Relaxed structures from a DFT study of SiH3 adsorbed on Si-terminated tetragonal MoSi2(112) precovered with 16.9 Si per nm²

They can include metastable forms and reference structures, such as a clean host or a free molecule. Learned potentials proposed many of the starting structures, and made any amorphous part.

A slab (H3Mo24Si82), relaxed in rev-vdW-DF2 with the first 48 atoms held:
109
Lattice="12.8556 0 0 -3.222 9.6417 0 0 0 27.5" pbc="T T F"
Si 3.178 3.18 6
Si 9.606 3.18 6
Si -0.039 6.394 6
Si 6.389 6.394 6
Si 3.172 9.608 6
Si 9.6 9.608 6
Si 5.609 2.397 6.673
Si 12.036 2.397 6.673
Si 2.392 5.611 6.673
Si 8.82 5.611 6.673
Si -0.825 8.825 6.673
Si 5.603 8.825 6.673
Mo 1.581 1.583 7.321
Mo 8.009 1.583 7.321
Mo 4.793 4.797 7.321
Mo 11.22 4.797 7.321
Mo 1.576 8.011 7.321
Mo 8.004 8.011 7.321
Si 3.982 0.769 7.968
Si 10.41 0.769 7.968
Si 0.765 3.983 7.968
Si 7.193 3.983 7.968
Si 3.977 7.197 7.968
Si 10.404 7.197 7.968
Si 3.196 3.199 8.641
Si 9.624 3.199 8.641
Si -0.02 6.413 8.641
Si 6.407 6.413 8.641
Si 3.191 9.627 8.641
Si 9.619 9.627 8.641
Mo 5.597 2.385 9.289
Mo 12.024 2.385 9.289
Mo 2.38 5.599 9.289
Mo 8.808 5.599 9.289
Mo -0.836 8.813 9.289
Mo 5.591 8.813 9.289
Si 1.57 1.571 9.937
Si 7.997 1.571 9.937
Si 4.781 4.785 9.937
Si 11.209 4.785 9.937
Si 1.564 7.999 9.937
Si 7.992 7.999 9.937
Si 4 0.787 10.609
Si 10.428 0.787 10.609
Si 0.784 4.001 10.609
Si 7.212 4.001 10.609
Si 3.995 7.215 10.609
Si 10.423 7.215 10.609
Mo 3.181 3.184 11.291
Mo 9.6 3.179 11.285
Mo -0.012 6.389 11.3
Mo 6.416 6.424 11.294
Mo 3.162 9.629 11.271
Mo 9.621 9.634 11.278
Si 5.573 2.412 11.892
Si 12.024 2.411 11.898
Si 2.378 5.604 11.92
Si -0.817 8.787 11.925
Si 5.596 8.825 11.925
Si 8.83 5.583 11.997
Si 1.633 7.978 12.491
Si 8.021 8.091 12.478
Si 1.6 1.593 12.567
Si 7.992 1.603 12.601
Si 4.779 4.826 12.607
Si 11.154 4.781 12.728
Mo 10.402 0.853 13.225
Mo 7.102 3.986 13.223
Mo -2.366 7.242 13.197
Mo 4.009 7.25 13.16
Mo 4.049 0.732 13.304
Mo 0.81 3.959 13.284
Si 6.693 6.417 13.793
Si 3.19 9.568 13.769
Si 9.527 9.586 13.833
Si 3.207 3.159 13.853
Si 9.44 3.198 13.87
Si 0.029 6.374 13.882
Si 11.63 2.927 14.539
Si 5.949 2.165 14.639
Si 2.905 5.393 14.553
Si -1.137 9.3 14.561
Si 5.378 9.444 14.679
Si 8.709 7.355 14.983
Si 1.24 8.274 14.976
Si 1.206 2.539 15.445
Si 5.989 4.665 15.496
Si 11.074 0.067 15.581
Si 5.195 6.963 15.591
Si -1.709 6.528 15.659
Si 3.436 1.612 15.766
Si 8.176 3.834 15.871
Si 0.482 4.897 15.981
Si 3.052 7.631 16.422
Si -0.686 8.473 16.721
Si -0.354 1.362 16.914
Si 6.857 2.114 16.881
Si 11.59 3.545 16.915
Si 4.696 3.279 16.993
Si 9.78 5.124 17.019
Si 2.601 5.316 16.96
Si 6.511 8.352 17.012
Si 4.429 9.544 16.952
Si 8.719 7.273 17.421
Si -2.616 9.085 17.977
Si -2.237 9.247 20.288
H 1.93 0.736 20.541
H -1.633 7.982 20.804
H 9.342 9.507 21.021

A slab (H3Mo24Si82), relaxed in rev-vdW-DF2 with the first 48 atoms held:
109
Lattice="12.8556 0 0 -3.222 9.6417 0 0 0 27.5" pbc="T T F"
Si 3.178 3.18 6
Si 9.606 3.18 6
Si -0.039 6.394 6
Si 6.389 6.394 6
Si 3.172 9.608 6
Si 9.6 9.608 6
Si 5.609 2.397 6.673
Si 12.036 2.397 6.673
Si 2.392 5.611 6.673
Si 8.82 5.611 6.673
Si -0.825 8.825 6.673
Si 5.603 8.825 6.673
Mo 1.581 1.583 7.321
Mo 8.009 1.583 7.321
Mo 4.793 4.797 7.321
Mo 11.22 4.797 7.321
Mo 1.576 8.011 7.321
Mo 8.004 8.011 7.321
Si 3.982 0.769 7.968
Si 10.41 0.769 7.968
Si 0.765 3.983 7.968
Si 7.193 3.983 7.968
Si 3.977 7.197 7.968
Si 10.404 7.197 7.968
Si 3.196 3.199 8.641
Si 9.624 3.199 8.641
Si -0.02 6.413 8.641
Si 6.407 6.413 8.641
Si 3.191 9.627 8.641
Si 9.619 9.627 8.641
Mo 5.597 2.385 9.289
Mo 12.024 2.385 9.289
Mo 2.38 5.599 9.289
Mo 8.808 5.599 9.289
Mo -0.836 8.813 9.289
Mo 5.591 8.813 9.289
Si 1.57 1.571 9.937
Si 7.997 1.571 9.937
Si 4.781 4.785 9.937
Si 11.209 4.785 9.937
Si 1.564 7.999 9.937
Si 7.992 7.999 9.937
Si 4 0.787 10.609
Si 10.428 0.787 10.609
Si 0.784 4.001 10.609
Si 7.212 4.001 10.609
Si 3.995 7.215 10.609
Si 10.423 7.215 10.609
Mo 3.185 3.191 11.295
Mo 9.604 3.181 11.278
Mo -0.002 6.386 11.299
Mo 6.409 6.419 11.309
Mo 3.169 9.628 11.296
Mo 9.61 9.631 11.251
Si 5.569 2.413 11.895
Si 12.029 2.416 11.896
Si 2.379 5.605 11.936
Si -0.813 8.781 11.888
Si 5.594 8.818 11.917
Si 8.846 5.579 11.988
Si 1.63 7.975 12.534
Si 8.019 8.074 12.479
Si 1.577 1.594 12.568
Si 8.004 1.601 12.589
Si 4.792 4.832 12.637
Si 11.175 4.786 12.735
Mo 10.397 0.854 13.205
Mo 7.127 3.971 13.215
Mo -2.353 7.247 13.175
Mo 4.024 7.274 13.242
Mo 4.014 0.728 13.253
Mo 0.827 3.958 13.28
Si 9.485 3.198 13.843
Si 6.76 6.391 13.813
Si 3.133 9.576 13.847
Si 9.467 9.577 13.798
Si 3.227 3.13 13.853
Si 0.036 6.394 13.89
Si -1.215 9.341 14.422
Si 5.844 2.202 14.538
Si 11.668 2.926 14.555
Si 2.906 5.366 14.576
Si 5.44 9.351 14.608
Si 8.756 7.335 14.974
Si 1.051 8.395 15.066
Si 1.255 2.627 15.517
Si 6.057 4.586 15.513
Si 11.102 0.09 15.592
Si 5.323 6.844 15.637
Si -1.676 6.597 15.663
Si 3.408 1.473 15.785
Si 8.274 3.844 15.834
Si 0.498 4.964 15.998
Si 3.092 7.648 16.036
Si -0.857 8.722 16.642
Si 5.09 2.846 16.824
Si 4.523 9.496 16.823
Si -0.278 1.347 16.948
Si 11.623 3.537 16.916
Si 9.833 5.174 17.004
Si 2.624 5.434 16.958
Si 6.582 8.308 17.023
Si 7.326 2.126 17.235
Si 8.861 7.375 17.403
Si -2.559 9.18 18.293
Si 8.024 2.682 19.413
H 9.495 2.465 19.581
H 7.704 4.114 19.701
H 7.291 1.812 20.383

A slab (H3Mo24Si82), relaxed in rev-vdW-DF2 with the first 48 atoms held:
109
Lattice="12.8556 0 0 -3.222 9.6417 0 0 0 27.5" pbc="T T F"
Si 3.178 3.18 6
Si 9.606 3.18 6
Si -0.039 6.394 6
Si 6.389 6.394 6
Si 3.172 9.608 6
Si 9.6 9.608 6
Si 5.609 2.397 6.673
Si 12.036 2.397 6.673
Si 2.392 5.611 6.673
Si 8.82 5.611 6.673
Si -0.825 8.825 6.673
Si 5.603 8.825 6.673
Mo 1.581 1.583 7.321
Mo 8.009 1.583 7.321
Mo 4.793 4.797 7.321
Mo 11.22 4.797 7.321
Mo 1.576 8.011 7.321
Mo 8.004 8.011 7.321
Si 3.982 0.769 7.968
Si 10.41 0.769 7.968
Si 0.765 3.983 7.968
Si 7.193 3.983 7.968
Si 3.977 7.197 7.968
Si 10.404 7.197 7.968
Si 3.196 3.199 8.641
Si 9.624 3.199 8.641
Si -0.02 6.413 8.641
Si 6.407 6.413 8.641
Si 3.191 9.627 8.641
Si 9.619 9.627 8.641
Mo 5.597 2.385 9.289
Mo 12.024 2.385 9.289
Mo 2.38 5.599 9.289
Mo 8.808 5.599 9.289
Mo -0.836 8.813 9.289
Mo 5.591 8.813 9.289
Si 1.57 1.571 9.937
Si 7.997 1.571 9.937
Si 4.781 4.785 9.937
Si 11.209 4.785 9.937
Si 1.564 7.999 9.937
Si 7.992 7.999 9.937
Si 4 0.787 10.609
Si 10.428 0.787 10.609
Si 0.784 4.001 10.609
Si 7.212 4.001 10.609
Si 3.995 7.215 10.609
Si 10.423 7.215 10.609
Mo 3.177 3.187 11.291
Mo 9.6 3.181 11.288
Mo -0.015 6.383 11.296
Mo 6.421 6.423 11.301
Mo 3.162 9.629 11.269
Mo 9.626 9.637 11.298
Si 5.574 2.415 11.887
Si 12.015 2.411 11.904
Si 2.378 5.594 11.918
Si -0.819 8.79 11.918
Si 5.597 8.821 11.929
Si 8.823 5.586 12.002
Si 1.635 7.975 12.45
Si 1.625 1.593 12.521
Si 8.014 8.091 12.49
Si 7.991 1.602 12.59
Si 4.773 4.824 12.608
Si 11.138 4.786 12.731
Mo 10.393 0.843 13.228
Mo 7.094 3.987 13.229
Mo 3.997 7.244 13.157
Mo -2.359 7.266 13.229
Mo 4.048 0.718 13.283
Mo 0.808 3.939 13.317
Si 6.664 6.424 13.808
Si 3.198 9.581 13.76
Si 3.219 3.146 13.871
Si 9.413 3.17 13.883
Si 0.027 6.372 13.856
Si 9.537 9.599 13.859
Si 5.949 2.153 14.63
Si 11.599 2.984 14.565
Si 2.886 5.375 14.556
Si -1.029 9.146 14.601
Si 5.366 9.4 14.698
Si 1.368 8.198 14.899
Si 8.679 7.359 15.005
Si 1.131 2.038 15.158
Si 5.963 4.667 15.494
Si 11.032 0.035 15.593
Si 5.107 6.956 15.603
Si -1.667 6.494 15.691
Si 3.439 1.542 15.761
Si 8.136 3.798 15.89
Si 0.395 4.911 15.884
Si 2.99 7.622 16.571
Si -0.633 8.421 16.816
Si -0.399 1.329 16.933
Si 6.764 2.104 16.904
Si 11.6 3.529 16.921
Si 2.517 5.29 16.945
Si 4.595 3.313 16.966
Si 9.76 5.101 17.014
Si 6.47 8.317 17.017
Si 4.391 9.536 16.977
Si 8.68 7.234 17.433
Si -2.644 9.041 17.959
Si -2.322 9.212 20.278
H 1.824 0.713 20.557
H -1.715 7.957 20.814
H 9.236 9.457 20.98
